Relaxed point defects in In2S3 (I41/amd)

Each is one defect in a periodic cell, named by the atoms that it adds and removes. Nearby atoms may have rearranged, and its site needn't be the most stable one. Unless it was free, the lattice is the bulk crystal's, which may come from another functional.

One S vacancy (In32S47, charge +2), loosely relaxed in r2SCAN:
79
Lattice="-7.6746 -7.6746 0 7.6746 -7.6746 0 -3.8373 -3.8373 16.3364" pbc="T T T"
S -1.87 -13.44 0.033
S 1.872 -13.431 0.017
In -0.003 -11.492 0.007
In -0.004 -7.663 0.033
S 1.835 -1.938 -0.001
S -1.832 -5.708 0.089
S 1.824 -5.718 0.1
In -3.839 -9.608 1.484
In 3.833 -9.611 1.48
S 0.006 -15.279 2.541
S 0.001 -11.616 2.549
S -0.005 -7.618 2.575
In -1.768 -13.454 2.673
In 1.776 -13.447 2.662
S -3.822 -11.694 2.816
In -1.8 -5.824 2.764
In 1.797 -5.828 2.766
S -3.854 -4.017 2.818
S 0 -3.936 2.769
S -3.853 -7.543 2.884
S 3.855 -7.547 2.887
S -2.078 -13.472 5.335
S -5.592 -5.801 5.333
S -2.009 -5.672 5.335
S 2.011 -5.67 5.332
In -3.858 -11.454 5.413
In 3.859 -11.459 5.42
In 0.006 -3.838 5.433
In -3.769 -7.728 5.508
In 3.788 -7.736 5.508
S -5.727 -9.676 5.613
S -1.949 -2.003 5.619
S -2.047 -9.602 5.678
S 2.054 -9.6 5.681
In 0.005 -13.497 6.694
S -3.927 -11.593 8.127
S -3.838 -7.817 8.128
S 3.84 -7.821 8.132
S -3.75 -3.906 8.133
S 0.002 -3.795 8.068
S 0 -11.472 8.176
In -2.1 -9.869 8.174
In 2.095 -9.858 8.18
In -9.517 -9.665 8.214
In -5.824 -9.67 8.208
S -7.669 -7.749 8.233
In -3.841 -13.544 9.675
In -3.836 -5.866 9.671
S -1.803 -9.557 10.63
S 1.786 -9.554 10.634
S -9.496 -9.634 10.747
S -5.835 -9.631 10.744
In -0.009 -11.41 10.85
In -7.663 -11.389 10.884
In -7.667 -7.845 10.906
S -5.96 -13.481 10.992
S -1.757 -13.443 11.019
S 1.747 -13.436 11.006
S -1.709 -5.805 10.979
In -0.009 -7.835 11.092
S 0.008 -15.171 13.514
S -7.67 -11.681 13.52
S -0.011 -11.655 13.485
S -0.014 -7.512 13.592
In -5.604 -13.387 13.678
In -2.067 -13.41 13.67
S -3.829 -7.582 13.737
In -5.617 -5.753 13.657
In -2.075 -5.728 13.663
S -3.851 -15.234 13.793
S -3.832 -11.562 13.811
S -3.851 -3.913 13.777
In -7.643 -9.575 14.884
In -0.037 -9.621 14.924
In -3.835 -19.173 16.327
S -5.707 -13.406 16.323
S -1.968 -13.407 16.314
In -3.839 -7.661 16.277
S -5.679 -5.776 16.328

One S vacancy (In32S47, charge -2), loosely relaxed in r2SCAN:
79
Lattice="-7.6746 -7.6746 0 7.6746 -7.6746 0 -3.8373 -3.8373 16.3364" pbc="T T T"
S -1.825 -9.599 0.03
S 1.822 -1.917 0.028
In -0.004 -15.258 0.094
S -1.885 -13.428 0.078
S 1.875 -13.44 0.088
In -0.003 -11.609 0.091
In 0.005 -7.588 0.085
S -1.873 -5.767 0.076
S 1.882 -5.756 0.069
In 0.001 -3.934 0.082
In 3.835 -9.594 1.436
In -3.84 -9.593 1.465
S -0.002 -15.288 2.668
In -1.765 -13.436 2.66
In 1.757 -13.426 2.666
S -0.007 -11.574 2.664
S 0.001 -7.617 2.658
In -1.751 -5.754 2.653
In 1.757 -5.762 2.652
S 0.006 -3.898 2.653
S 3.831 -7.527 2.844
S -3.829 -3.986 2.844
S -3.848 -11.671 2.857
S -3.828 -7.515 2.856
S -2.118 -13.431 5.329
S -2.075 -5.75 5.34
S 2.079 -5.757 5.342
S -5.554 -5.749 5.329
In -3.87 -11.352 5.456
In 3.873 -11.349 5.452
In -3.809 -7.827 5.455
In 3.815 -7.83 5.455
S -5.687 -9.559 5.633
S -1.992 -9.618 5.625
S 1.996 -9.617 5.624
S 5.693 -9.561 5.628
In 0.002 -13.432 6.603
In 0.002 -5.751 6.712
S 0.003 -11.481 8.149
S -3.88 -11.414 8.106
S 3.89 -11.412 8.104
S -3.788 -7.759 8.109
S 3.799 -7.763 8.108
S -7.667 -11.452 8.249
In -9.564 -9.571 8.185
In -5.771 -9.565 8.19
In -1.893 -9.606 8.178
In 1.904 -9.604 8.18
S -7.669 -7.691 8.169
S 0.004 -7.726 8.243
In -3.991 -13.425 9.531
In -3.683 -5.744 9.532
S -1.788 -9.682 10.744
S 1.795 -9.68 10.746
In 0.005 -15.309 10.818
S -1.945 -13.417 10.831
In 0.004 -11.549 10.784
S -9.462 -9.497 10.752
S -5.878 -9.498 10.758
S -5.727 -5.736 10.831
S -5.946 -13.43 11.006
In -7.673 -11.34 10.982
In 0.002 -7.843 10.979
S -1.727 -5.754 11.006
S -0.001 -13.516 12.984
S -7.675 -11.667 13.542
S -0.003 -7.543 13.541
In -2.343 -13.44 13.648
In -5.769 -13.439 13.726
In -5.339 -5.753 13.665
In -1.911 -5.76 13.722
S -3.925 -15.297 13.821
S -3.919 -11.58 13.818
S -3.758 -7.614 13.816
S -3.757 -3.897 13.823
In 0.002 -10.17 14.515
In -7.681 -9.042 14.531
S -2.017 -13.436 16.322
S -5.658 -5.757 16.327

One S vacancy (In32S47, charge +1, atomic moments summing to 0.7 μB), loosely relaxed in r2SCAN:
79
Lattice="-7.6746 -7.6746 0 7.6746 -7.6746 0 -3.8373 -3.8373 16.3364" pbc="T T T"
S -1.86 -13.441 0.036
S 1.865 -13.432 0.017
In -0.002 -11.503 0
In -0.007 -7.663 0.024
S -1.854 -5.734 0.068
S 1.841 -5.738 0.087
In -3.831 -9.601 1.469
In 3.829 -9.607 1.467
S 0.01 -15.276 2.544
S 0.003 -11.617 2.546
S -0.003 -7.624 2.563
In -1.769 -13.45 2.687
In 1.783 -13.444 2.675
S 0.002 -3.937 2.67
S -3.82 -11.684 2.81
In -1.797 -5.82 2.751
In 1.797 -5.822 2.759
S -3.85 -4.008 2.816
S -3.844 -7.541 2.856
S 3.848 -7.546 2.857
S -2.071 -13.464 5.329
S -5.602 -5.79 5.328
S -2.03 -5.706 5.325
S 2.033 -5.709 5.326
In -3.854 -11.469 5.427
In 3.851 -11.471 5.437
In 0.002 -3.828 5.433
In -3.738 -7.751 5.497
In 3.746 -7.757 5.497
S -5.68 -9.64 5.622
S 5.681 -9.644 5.626
S -2.012 -9.655 5.694
S 2.011 -9.652 5.693
In 0.002 -13.459 6.671
S -7.676 -11.44 8.14
S -3.821 -7.819 8.141
S 3.818 -7.82 8.143
S -3.935 -11.595 8.151
S 0 -11.483 8.212
In -2.101 -9.88 8.189
In 2.094 -9.873 8.188
In -9.531 -9.637 8.217
In -5.821 -9.638 8.21
S -7.675 -7.719 8.22
S -3.746 -3.914 8.16
In -3.845 -13.563 9.69
In -3.833 -5.889 9.689
S -1.805 -9.547 10.648
S 1.791 -9.543 10.646
In -7.666 -11.355 10.839
S -9.51 -9.588 10.757
S -5.826 -9.589 10.752
In -0.005 -11.395 10.868
In -7.667 -7.823 10.894
S -5.961 -13.476 10.999
S -1.755 -13.43 11.023
S 1.751 -13.425 11.019
S -1.713 -5.801 10.993
In -0.009 -7.824 11.09
S 0.007 -15.179 13.516
S -7.671 -11.68 13.491
S -0.007 -11.662 13.489
S -0.005 -7.522 13.594
In -5.604 -13.386 13.665
In -2.064 -13.422 13.665
In -5.615 -5.766 13.662
In -2.069 -5.727 13.664
S -3.853 -15.24 13.783
S -3.825 -11.569 13.801
S -3.822 -7.582 13.762
S -3.852 -3.918 13.78
In -7.656 -9.595 14.875
In -0.025 -9.633 14.927
In -3.834 -19.181 16.333
S -5.7 -13.418 16.306
S -1.977 -13.417 16.304
In -3.84 -7.672 16.314
S -5.688 -5.771 16.318
S -1.988 -5.764 16.322

One In vacancy (In31S48, charge -3), loosely relaxed in r2SCAN:
79
Lattice="-7.6746 -7.6746 0 7.6746 -7.6746 0 -3.8373 -3.8373 16.3364" pbc="T T T"
In -0.008 -15.323 0.019
In 0.012 -11.542 0.019
S -1.879 -13.433 0.063
S 1.885 -13.433 0.062
In -3.836 -9.595 1.457
In 3.841 -9.593 1.461
S 0.001 -15.265 2.548
S 0.007 -11.603 2.548
S 0.004 -7.584 2.502
S 0.003 -3.931 2.502
In -1.79 -5.756 2.69
In 1.797 -5.758 2.691
In -1.782 -13.431 2.845
In 1.792 -13.437 2.841
S -3.853 -11.66 2.801
S -3.816 -7.53 2.801
S 3.823 -7.528 2.803
S -3.813 -3.985 2.8
S -5.529 -5.758 5.349
S -2.038 -5.758 5.298
S 2.045 -5.753 5.299
S -2.139 -13.427 5.352
In -3.76 -11.42 5.504
In 3.765 -11.425 5.505
In -3.912 -7.764 5.506
In 3.919 -7.761 5.511
S -5.639 -9.661 5.612
S 5.639 -9.662 5.622
S -2.034 -9.523 5.614
S 2.043 -9.525 5.618
In 0.003 -5.757 6.671
In -1.853 -17.195 8.172
S -7.672 -11.488 8.207
S -3.87 -11.442 8.173
S -0.006 -11.431 8.194
S 3.868 -11.441 8.173
In -1.857 -9.665 8.163
In 1.85 -9.672 8.167
In -5.82 -9.522 8.162
S -7.673 -7.76 8.199
S -3.806 -7.746 8.174
S -0.001 -7.701 8.208
S 3.804 -7.75 8.177
In -3.814 -13.431 9.619
In -3.859 -5.757 9.62
In -0.007 -11.342 10.719
In -7.669 -7.85 10.724
In -7.67 -11.377 10.836
S -9.514 -9.633 10.759
S -5.827 -9.633 10.752
S -1.849 -9.559 10.751
S 1.841 -9.561 10.756
In -0.003 -7.818 10.838
S -5.91 -13.439 11.024
S -1.756 -13.434 11.016
S 1.757 -13.43 11.015
S -1.764 -5.755 11.025
S 0.003 -15.195 13.459
S -7.668 -11.68 13.507
S -0.003 -11.67 13.458
S 0 -7.512 13.509
In -5.613 -13.458 13.636
In -2.041 -13.453 13.619
In -5.632 -5.737 13.615
In -2.055 -5.735 13.637
S -3.829 -15.287 13.806
S -3.834 -11.621 13.773
S -3.839 -7.567 13.772
S -3.841 -3.907 13.805
In -7.701 -9.577 14.844
In 0.032 -9.616 14.846
S -5.692 -13.441 16.292
S -1.965 -13.441 16.281
In -3.831 -11.515 16.309
S -5.705 -9.596 16.333
S -1.965 -9.596 16.334
In -3.841 -7.677 16.309
S -1.979 -5.751 16.292
S -5.705 -5.75 16.278

One In vacancy (In31S48, charge -2, atomic moments summing to 0.7 μB), loosely relaxed in r2SCAN:
79
Lattice="-7.6746 -7.6746 0 7.6746 -7.6746 0 -3.8373 -3.8373 16.3364" pbc="T T T"
In -0.007 -15.321 0.024
In 0.011 -11.546 0.022
S -1.88 -13.433 0.065
S 1.886 -13.436 0.063
In -3.834 -9.595 1.456
In 3.84 -9.593 1.461
S 0.003 -7.584 2.512
S 0.004 -3.934 2.51
S 0.001 -15.268 2.559
S 0.007 -11.598 2.557
In -1.791 -5.757 2.676
In 1.798 -5.76 2.677
In -1.777 -13.43 2.835
In 1.786 -13.435 2.829
S -3.85 -11.663 2.808
S -3.819 -7.528 2.808
S 3.827 -7.526 2.811
S -3.816 -3.987 2.808
S -2.039 -5.756 5.3
S 2.046 -5.755 5.302
S -2.117 -13.43 5.364
S -5.553 -5.756 5.358
In -3.763 -11.438 5.489
In 3.769 -11.439 5.491
In -3.909 -7.745 5.492
In 3.914 -7.745 5.498
S -5.631 -9.655 5.612
S 5.635 -9.656 5.619
S -2.041 -9.527 5.612
S 2.044 -9.53 5.614
In 0.002 -5.757 6.678
In -1.874 -17.208 8.17
S -7.673 -11.476 8.197
S -3.866 -11.446 8.158
S -0.006 -11.424 8.21
S 3.862 -11.445 8.161
In -1.875 -9.654 8.163
In 1.868 -9.661 8.165
In -5.8 -9.533 8.163
S -7.674 -7.769 8.217
S -3.81 -7.743 8.161
S -0.002 -7.713 8.198
S 3.808 -7.745 8.163
In -3.816 -13.431 9.624
In -3.857 -5.757 9.626
S -9.511 -9.623 10.747
S -5.826 -9.624 10.742
S -1.849 -9.567 10.742
S 1.836 -9.572 10.743
In -7.668 -11.379 10.836
In -0.01 -11.357 10.753
In -7.666 -7.836 10.759
In -0.004 -7.816 10.838
S -5.913 -13.438 11.012
S -1.758 -13.436 11.014
S 1.759 -13.429 11.013
S -1.76 -5.753 11.014
S 0.006 -15.194 13.465
S -7.67 -11.678 13.497
S -0.002 -11.671 13.463
S -0.001 -7.514 13.498
In -5.614 -13.461 13.637
In -2.041 -13.455 13.627
In -5.628 -5.734 13.624
In -2.055 -5.729 13.64
S -3.83 -15.285 13.807
S -3.836 -11.627 13.772
S -3.836 -7.564 13.77
S -3.84 -3.903 13.806
In -7.701 -9.581 14.848
In 0.033 -9.611 14.849
S -5.691 -13.443 16.293
S -1.968 -13.442 16.286
In -3.832 -11.518 16.311
S -5.703 -9.597 16.333
S -1.966 -9.597 16.334
In -3.838 -7.677 16.31
S -5.701 -5.749 16.284
S -1.979 -5.749 16.295

One interstitial S atom (In32S49, charge -2), loosely relaxed in r2SCAN:
81
Lattice="-7.6746 -7.6746 0 7.6746 -7.6746 0 -3.8373 -3.8373 16.3364" pbc="T T T"
S 1.808 -13.406 0.015
S -1.9 -5.788 0.002
S -4.689 -8.646 1.398
In 3.85 -9.569 1.461
S -0.078 -15.238 2.515
S -0.06 -11.59 2.488
In -2.282 -9.579 2.469
S -0.054 -7.556 2.498
S -0.035 -3.883 2.512
In -1.875 -13.454 2.628
In 1.725 -13.399 2.73
In 1.777 -5.72 2.652
In -1.808 -5.639 2.707
S -3.852 -11.801 2.823
S 3.792 -7.56 2.851
S -3.89 -3.899 2.863
S -3.835 -7.205 3.028
S -2.098 -13.429 5.357
In -3.904 -11.384 5.375
S 2.035 -5.758 5.354
S -5.657 -5.669 5.415
S -2.075 -5.668 5.405
In 3.829 -11.321 5.482
In 3.836 -7.78 5.483
In -3.902 -7.724 5.538
S -5.704 -9.563 5.625
S -2.071 -9.565 5.57
S 1.987 -9.551 5.637
S 5.667 -9.558 5.639
In -0.057 -13.417 6.73
In -0.002 -5.712 6.733
S -3.86 -11.46 8.089
In -1.948 -9.603 8.145
In -1.934 -17.238 8.185
S -7.697 -11.426 8.241
S -0.022 -11.427 8.202
S 3.824 -11.419 8.157
In -5.768 -9.605 8.161
In 1.902 -9.557 8.168
S -7.684 -7.722 8.217
S -3.854 -7.707 8.154
S -0.036 -7.716 8.198
S 3.825 -7.705 8.156
In -3.857 -13.394 9.637
In -3.863 -5.722 9.643
S -9.522 -9.571 10.733
S -5.831 -9.574 10.705
S -1.885 -9.58 10.703
S 1.802 -9.58 10.7
In -0.046 -7.816 10.85
In -7.679 -11.332 10.906
In -0.049 -11.347 10.851
In -7.679 -7.807 10.863
S -5.946 -13.415 10.978
S -1.756 -13.416 10.966
S 1.722 -13.409 10.978
S -1.765 -5.736 10.982
S 0.004 -7.513 13.444
S 0.004 -15.195 13.477
S -7.664 -11.689 13.49
S -0.007 -11.673 13.459
S -3.743 -15.323 13.604
In -5.526 -13.475 13.582
In -2.039 -13.435 13.634
In -2.103 -5.754 13.613
In -5.62 -5.744 13.616
S -3.789 -11.579 13.668
S -3.886 -7.611 13.689
S -3.877 -3.898 13.698
In -0.039 -9.574 14.828
In -7.733 -9.622 14.861
In -3.845 -15.369 16.188
S -5.603 -13.52 16.159
In -3.877 -11.586 16.238
S -2.064 -5.869 16.172
S -5.74 -5.774 16.25
S -1.943 -13.441 16.274
S -2.021 -9.652 16.309
S 1.963 -9.632 16.285
In -3.887 -7.72 16.263
In -3.81 -3.912 16.285

One interstitial S atom (In32S49, charge -1, atomic moments summing to 0.7 μB), loosely relaxed in r2SCAN:
81
Lattice="-7.6746 -7.6746 0 7.6746 -7.6746 0 -3.8373 -3.8373 16.3364" pbc="T T T"
S 1.829 -13.421 0.044
S -1.89 -5.778 0.013
In 3.815 -9.559 1.43
S -4.634 -8.686 1.43
In -2.288 -9.601 2.416
S -0.021 -15.192 2.533
S -0.111 -11.533 2.496
S -0.141 -7.63 2.494
S -0.002 -3.942 2.527
In -1.864 -13.45 2.642
In 1.777 -5.78 2.653
In -1.823 -5.648 2.71
In 1.738 -13.326 2.751
S -3.823 -11.78 2.813
S 3.782 -7.546 2.842
S 3.785 -11.552 2.865
S -3.85 -7.196 3.025
S -2.102 -13.425 5.34
S 2.027 -5.767 5.323
S 2.006 -13.323 5.407
In -3.918 -11.384 5.37
S -2.083 -5.669 5.393
In 3.835 -11.319 5.501
S -2.092 -9.556 5.485
In 3.837 -7.775 5.499
In -3.921 -7.712 5.532
S -5.706 -9.558 5.622
S 5.665 -9.553 5.648
S 1.999 -9.548 5.643
In -0.069 -13.411 6.727
In -0.014 -5.711 6.719
S -3.847 -11.443 8.07
In -1.938 -9.592 8.128
S -3.848 -7.72 8.135
In -1.926 -17.237 8.193
S -7.691 -11.434 8.234
S -0.034 -11.414 8.19
S 3.826 -11.42 8.163
In -5.775 -9.606 8.157
In 1.904 -9.557 8.175
S -7.677 -7.713 8.214
S -0.043 -7.722 8.179
S 3.826 -7.701 8.155
In -3.844 -13.381 9.631
In -3.851 -5.733 9.643
S -9.503 -9.565 10.736
S -5.835 -9.583 10.703
S -1.879 -9.581 10.694
S 1.793 -9.573 10.705
In -0.044 -11.346 10.848
In -0.053 -7.813 10.842
S -5.949 -13.418 10.95
In -7.679 -11.34 10.897
In -7.66 -7.801 10.859
S -1.747 -13.411 10.962
S 1.737 -13.405 10.986
S -1.766 -5.736 10.996
S -0.003 -7.524 13.448
S 0.009 -15.192 13.48
In -5.561 -13.488 13.548
S -7.667 -11.682 13.494
S -0.009 -11.671 13.466
S -3.766 -15.313 13.623
In -2.044 -13.435 13.609
In -5.62 -5.74 13.63
In -2.087 -5.74 13.627
S -3.828 -11.608 13.676
S -3.87 -7.596 13.715
S -3.865 -3.898 13.736
In -0.029 -9.583 14.842
In -7.717 -9.608 14.866
In -3.845 -15.398 16.189
S -5.6 -13.54 16.164
In -3.899 -11.584 16.23
S -2.028 -5.867 16.207
S -1.976 -13.451 16.254
S -2.02 -9.674 16.33
S 1.964 -9.65 16.302
In -3.866 -7.724 16.277
S -5.721 -5.78 16.283
In -3.813 -3.905 16.305

One interstitial In atom (In33S48, charge +3), relaxed in r2SCAN:
81
Lattice="-7.6746 -7.6746 0 7.6746 -7.6746 0 -3.8373 -3.8373 16.3364" pbc="T T T"
S -1.835 -13.389 0.042
S 1.862 -13.39 0.038
S -1.831 -5.803 0.036
S 1.865 -5.804 0.041
In -3.818 -9.591 1.408
In 3.846 -9.595 1.405
S 0.022 -15.189 2.541
S 0.019 -4.001 2.536
S 0.02 -11.576 2.574
S 0.02 -7.615 2.573
In -1.831 -13.475 2.669
In 1.874 -13.473 2.662
In -1.833 -5.716 2.662
In 1.87 -5.716 2.665
S -3.785 -11.661 2.831
S -3.785 -7.529 2.835
S 3.824 -7.53 2.834
S -3.85 -3.983 2.835
In 0.027 -9.595 4.081
S -2.042 -13.395 5.31
S -2.044 -5.79 5.308
S 2.091 -5.794 5.31
S -5.583 -5.717 5.309
In -3.868 -11.446 5.475
In -3.869 -7.737 5.484
In 3.915 -7.743 5.48
In -3.759 -3.768 5.482
S -5.582 -9.593 5.609
S -1.968 -9.594 5.573
S 2.019 -9.592 5.576
S 5.638 -9.593 5.603
In 0.028 -13.426 6.732
In 0.023 -5.76 6.73
S -3.768 -11.445 8.096
S 3.831 -11.441 8.105
S -3.767 -7.746 8.103
S 3.828 -7.744 8.102
S -7.646 -11.447 8.169
S 0.038 -11.42 8.198
In -9.559 -9.586 8.161
In -5.712 -9.599 8.173
S 0.029 -7.77 8.193
S -7.633 -7.739 8.169
In -1.877 -9.6 8.282
In 1.952 -9.592 8.299
In -3.816 -13.43 9.641
In -3.816 -5.757 9.644
S -9.477 -9.586 10.687
S -5.805 -9.605 10.699
In -7.657 -11.366 10.844
S -1.813 -9.604 10.79
S 1.858 -9.587 10.803
In -7.628 -7.826 10.846
In 0.032 -11.372 10.906
In 0.007 -7.818 10.902
S -5.925 -13.432 10.953
S -1.707 -13.436 10.954
S 1.776 -13.434 10.995
S -1.732 -5.753 10.994
S 0.02 -15.189 13.485
S -7.667 -11.676 13.485
S 0.014 -11.699 13.523
S 0.007 -7.493 13.519
In -2.05 -13.451 13.565
In -5.608 -13.424 13.572
In -5.595 -5.768 13.639
In -2.059 -5.74 13.629
S -3.837 -15.272 13.679
S -3.819 -11.603 13.68
S -3.818 -7.593 13.781
S -3.835 -3.917 13.786
In -7.66 -9.596 14.838
In 0.015 -9.595 14.839
In -3.829 -15.348 16.187
In -3.818 -11.523 16.187
S -5.649 -13.429 16.278
S -1.997 -13.439 16.275
In -11.501 -11.507 16.316
In -3.817 -7.688 16.309
S -5.672 -5.765 16.316
S -1.972 -5.753 16.315

One interstitial In atom (In33S48, charge +1), loosely relaxed in r2SCAN:
81
Lattice="-7.6746 -7.6746 0 7.6746 -7.6746 0 -3.8373 -3.8373 16.3364" pbc="T T T"
S -1.868 -13.444 0.021
S 1.863 -13.429 0.018
S 1.863 -5.765 0.022
S -1.867 -5.747 0.017
In 3.794 -9.596 1.438
In -3.861 -9.594 1.457
S -0.039 -11.723 2.525
S -7.648 -7.649 2.526
S -0.037 -7.468 2.524
S 0.026 -3.865 2.523
In -1.828 -13.575 2.694
In -5.844 -5.878 2.667
In -1.828 -5.617 2.69
In 1.829 -5.633 2.668
S -3.795 -11.658 2.838
S -3.795 -7.531 2.839
S 3.835 -7.499 2.852
S -3.839 -4.017 2.852
In 1.301 -9.596 3.221
S -2.047 -5.759 5.348
S 2.105 -5.766 5.313
S -5.573 -5.748 5.312
S -2.048 -13.43 5.351
In -3.803 -11.371 5.477
In 3.889 -11.427 5.548
In -3.802 -7.816 5.48
S -5.623 -9.593 5.617
S -1.96 -9.594 5.611
S 5.656 -9.596 5.634
In 3.891 -7.762 5.55
S 2.032 -9.594 5.733
In 0.036 -13.426 6.719
In 0.035 -5.764 6.716
S -3.806 -11.461 8.124
S -3.805 -7.728 8.127
S -7.64 -11.455 8.191
S 3.853 -11.452 8.172
S 0.04 -11.45 8.221
In -9.547 -9.595 8.182
In -5.715 -9.595 8.172
In -1.879 -9.595 8.164
S -7.638 -7.733 8.193
S 0.038 -7.739 8.219
S 3.853 -7.736 8.172
In 1.962 -9.594 8.342
In -3.844 -13.409 9.658
In -3.839 -5.78 9.661
S -9.478 -9.595 10.715
S -5.8 -9.598 10.715
S -1.841 -9.595 10.707
S 1.812 -9.595 10.839
In -7.64 -11.365 10.851
In -0.026 -11.376 10.884
In -7.634 -7.83 10.853
In -0.029 -7.81 10.882
S -5.934 -13.432 11
S -1.745 -13.444 10.987
S 1.75 -13.433 11.01
S -1.748 -5.746 11
S -0.021 -15.188 13.481
S -7.692 -11.678 13.486
S -0.034 -11.687 13.502
S -0.03 -7.5 13.506
In -5.653 -13.43 13.64
In -2.108 -13.44 13.58
In -5.648 -5.76 13.645
In -2.09 -5.747 13.613
S -3.885 -15.278 13.722
S -3.881 -11.591 13.72
S -3.861 -7.583 13.773
S -3.868 -3.925 13.776
In -7.668 -9.592 14.829
In 0.005 -9.595 14.833
In -3.86 -15.39 16.242
S -2.017 -13.435 16.223
In -3.859 -11.478 16.241
S -5.677 -13.432 16.319
In -3.836 -7.664 16.305
S -5.733 -5.76 16.308
S -1.966 -5.755 16.266
In -3.839 -3.855 16.308

One interstitial In atom (In33S48, charge +2, atomic moments summing to 0.6 μB), loosely relaxed in r2SCAN:
81
Lattice="-7.6746 -7.6746 0 7.6746 -7.6746 0 -3.8373 -3.8373 16.3364" pbc="T T T"
S -1.871 -13.435 0.034
S 1.869 -13.421 0.038
S -1.865 -5.757 0.028
S 1.864 -5.768 0.04
In -3.826 -9.593 1.44
In 3.887 -9.594 1.38
S -0.008 -15.288 2.524
S -0.031 -11.692 2.533
S -0.027 -7.497 2.531
S -0.008 -3.9 2.52
In -1.882 -13.582 2.681
In -5.855 -5.87 2.681
In -1.879 -5.611 2.676
In 1.819 -5.64 2.682
S -3.797 -11.672 2.833
S -3.796 -7.515 2.834
S 3.766 -7.566 2.858
S -3.908 -3.949 2.857
In 1.11 -9.595 3.333
S -2.052 -13.434 5.321
S -2.051 -5.754 5.317
S 2.11 -5.776 5.308
S -5.565 -5.74 5.308
In -3.8 -11.372 5.485
In -3.795 -7.816 5.488
In 3.895 -11.424 5.551
S -5.614 -9.592 5.61
S -1.949 -9.596 5.6
S 5.655 -9.595 5.629
In 3.896 -7.764 5.555
S 2.02 -9.594 5.682
In 0.039 -13.423 6.711
In 0.038 -5.767 6.709
S -3.797 -11.466 8.12
S -3.798 -7.723 8.12
S -7.642 -11.459 8.178
S 0.045 -11.443 8.215
S 3.836 -11.435 8.162
In -9.541 -9.594 8.179
In -5.711 -9.595 8.165
In -1.876 -9.596 8.166
S 3.835 -7.755 8.165
S -7.64 -7.731 8.183
S 0.047 -7.747 8.213
In 1.951 -9.596 8.373
In -3.843 -13.416 9.658
In -3.839 -5.774 9.657
S -9.473 -9.594 10.709
S -5.807 -9.595 10.704
S -1.852 -9.597 10.708
In -7.641 -11.367 10.843
In -0.047 -11.38 10.893
S 1.796 -9.599 10.861
In -7.639 -7.826 10.851
In -0.045 -7.812 10.889
S -5.938 -13.439 10.992
S -1.746 -13.448 10.992
S 1.746 -13.428 11.002
S -1.749 -5.742 11
S -0.004 -15.182 13.494
S -7.673 -11.678 13.487
S -0.024 -11.699 13.524
S -0.015 -7.495 13.516
In -5.63 -13.431 13.617
In -2.078 -13.449 13.605
In -5.611 -5.757 13.614
In -2.07 -5.739 13.62
S -3.856 -15.28 13.731
S -3.845 -11.598 13.726
S -3.83 -7.589 13.76
S -3.84 -3.91 13.766
In -7.671 -9.596 14.828
In -0.002 -9.591 14.833
In -3.853 -15.391 16.238
In -3.848 -11.479 16.233
S -5.654 -13.432 16.309
S -2.015 -13.437 16.321
In -11.492 -11.51 16.297
In -3.817 -7.678 16.29
S -5.675 -5.758 16.276
S -1.964 -5.752 16.299

S in place of one In atom (In31S49, charge +3), loosely relaxed in r2SCAN:
80
Lattice="-7.6746 -7.6746 0 7.6746 -7.6746 0 -3.8373 -3.8373 16.3364" pbc="T T T"
S 1.865 -9.568 0.024
In -0.021 -7.667 0.038
In 0.003 -3.841 0.042
S -1.869 -1.93 0.028
S 1.886 -1.938 0.003
S -1.882 -5.751 0.071
S 1.868 -5.76 0.068
In -3.839 -9.582 1.531
In 3.834 -9.591 1.526
S -0.01 -15.255 2.537
In -1.766 -13.431 2.501
S -0.028 -11.59 2.531
In 1.73 -13.414 2.576
S -0.012 -7.593 2.601
S -0.004 -3.924 2.602
In -1.784 -5.756 2.702
In 1.761 -5.763 2.694
S -3.796 -11.712 2.912
S -3.907 -7.469 2.93
S 3.89 -7.47 2.923
S -3.899 -4.031 2.924
S -2.144 -5.75 5.359
S 2.137 -5.754 5.353
S 1.725 -13.409 5.538
In -3.976 -11.284 5.456
In 3.91 -11.317 5.488
In 3.72 -7.884 5.48
In -3.786 -7.85 5.502
S -1.589 -13.403 5.554
S -2.007 -9.666 5.587
S 1.955 -9.674 5.613
S -5.743 -9.499 5.634
S 5.69 -9.505 5.617
S 0.023 -13.417 6.732
In -0.005 -5.758 6.687
S 0.041 -15.016 7.97
S 0.03 -11.771 7.998
S -3.797 -11.493 8.077
S 3.817 -11.483 8.107
In -5.674 -9.693 8.144
In -1.95 -9.545 8.096
In 1.982 -9.529 8.127
S -3.849 -7.728 8.114
S 3.872 -7.71 8.092
In -1.979 -2.003 8.124
S -7.672 -11.437 8.165
S 0.008 -7.759 8.156
In -3.839 -13.435 9.652
In -3.834 -5.768 9.656
S -1.783 -9.693 10.585
S 1.807 -9.674 10.611
S -9.465 -9.51 10.603
S -5.881 -9.524 10.62
In -7.681 -11.375 10.845
In 0.002 -7.832 10.839
In 0.014 -11.448 10.947
S -5.928 -13.43 10.981
S -1.749 -13.434 11.012
S 1.758 -13.445 11.024
In -7.672 -7.758 10.984
S -1.746 -5.769 10.986
S 0 -7.522 13.449
S -0.007 -15.175 13.544
S -7.685 -11.669 13.456
S 0 -11.686 13.525
In -5.622 -13.393 13.652
In -2.073 -13.385 13.695
In -5.604 -5.788 13.707
In -2.059 -5.799 13.656
S -3.842 -15.218 13.78
S -3.85 -11.564 13.82
S -3.839 -7.62 13.825
S -3.828 -3.963 13.78
In -7.655 -9.618 14.868
In -0.042 -9.574 14.856
S -5.685 -17.27 16.278
S -1.99 -17.262 16.32
In -3.845 -15.314 16.313
S -5.73 -13.412 16.333
In -3.811 -3.867 16.317
